Relaxed crystal structures

ErSbTe3 (R3m), relaxed in r2SCAN+rVV10:
{"group": "R3m", "cell": {"a": 4.294, "c": 30.974}, "sites": [["Er", "3a", 0, 0, 0], ["Sb", "3a", 0, 0, 0.203], ["Te", "3a", 0, 0, 0.386], ["Te", "3a", 0, 0, 0.6051], ["Te", "3a", 0, 0, 0.8167]]}

BeSiTe3 (C2/m), relaxed in r2SCAN+rVV10:
{"group": "C2/m", "cell": {"a": 5.324, "b": 18.355, "c": 6.385, "beta": 90.94}, "sites": [["Be", "4g", 0, 0.259, 0], ["Si", "4g", 0, 0.0865, 0], ["Te", "8j", 0.2372, 0.173, 0.2394], ["Te", "4i", 0.7624, 0, 0.23]]}

MgSiTe3 (C2/m), relaxed in r2SCAN+rVV10:
{"group": "C2/m", "cell": {"a": 6.568, "b": 18.376, "c": 5.789, "beta": 95.67}, "sites": [["Mg", "4g", 0, 0.2735, 0], ["Si", "4g", 0, 0.0866, 0], ["Te", "8j", 0.2221, 0.1664, 0.28], ["Te", "4i", 0.7872, 0, 0.2128]]}

SbAsTe3 (R3c), relaxed in r2SCAN+rVV10:
{"group": "R3c", "cell": {"a": 7.203, "c": 24.433}, "sites": [["Sb", "6a", 0, 0, 0.9842], ["As", "6a", 0, 0, 0.3106], ["Te", "18b", 0.3678, 0.3583, 0.0873]]}

SbAsTe3 (P1), relaxed in r2SCAN+rVV10:
{"group": "P1", "cell": {"a": 7.166, "b": 7.185, "c": 4.331, "alpha": 74.47, "beta": 122.75, "gamma": 120.04}, "sites": [["Sb", "1a", 0.472, 0.667, 0.416], ["As", "1a", 0.7895, 0.3475, 0.3599], ["Te", "1a", 0.3344, 0.3148, 0.0166], ["Te", "1a", 0.6962, 0.0219, 0.0229], ["Te", "1a", 0.9956, 0.6801, 0.0057]]}

BAsTe3 (R3c), relaxed in r2SCAN+rVV10:
{"group": "R3c", "cell": {"a": 6.696, "c": 23.823}, "sites": [["As", "6a", 0, 0, 0.971], ["B", "6a", 0, 0, 0.2618], ["Te", "18b", 0.3381, 0.3158, 0.0863]]}

BAsTe3 (Pc), relaxed in r2SCAN+rVV10:
{"group": "Pc", "cell": {"a": 6.032, "b": 4.45, "c": 12.357, "beta": 99.15}, "sites": [["B", "2a", 0.058, 0.1274, 0.92], ["As", "2a", 0.9258, 0.3489, 0.1501], ["Te", "2a", 0.7485, 0.0094, 0.9756], ["Te", "2a", 0.2597, 0.4155, 0.0381], ["Te", "2a", 0.1948, 0.0374, 0.7728]]}

SiAsTe3 (P2/m), relaxed in r2SCAN+rVV10:
{"group": "P2/m", "cell": {"a": 5.674, "b": 9.993, "c": 6.313, "beta": 91.1}, "sites": [["Si", "2i", 0, 0.1602, 0], ["As", "2n", 0.2841, 0.5, 0.9895], ["Te", "4o", 0.2405, 0.3013, 0.2553], ["Te", "2m", 0.773, 0, 0.2279]]}

PtGeTe3 (R3m), relaxed in r2SCAN+rVV10:
{"group": "R3m", "cell": {"a": 4.036, "c": 28.256}, "sites": [["Pt", "3a", 0, 0, 0], ["Ge", "3a", 0, 0, 0.2094], ["Te", "3a", 0, 0, 0.382], ["Te", "3a", 0, 0, 0.618], ["Te", "3a", 0, 0, 0.8243]]}

BePtTe3 (R-3), relaxed in r2SCAN+rVV10:
{"group": "R-3", "cell": {"a": 6.771, "c": 19.352}, "sites": [["Pt", "6c", 0, 0, 0.3344], ["Be", "6c", 0, 0, 0.0666], ["Te", "18f", 0.3522, 0.0027, 0.08]]}
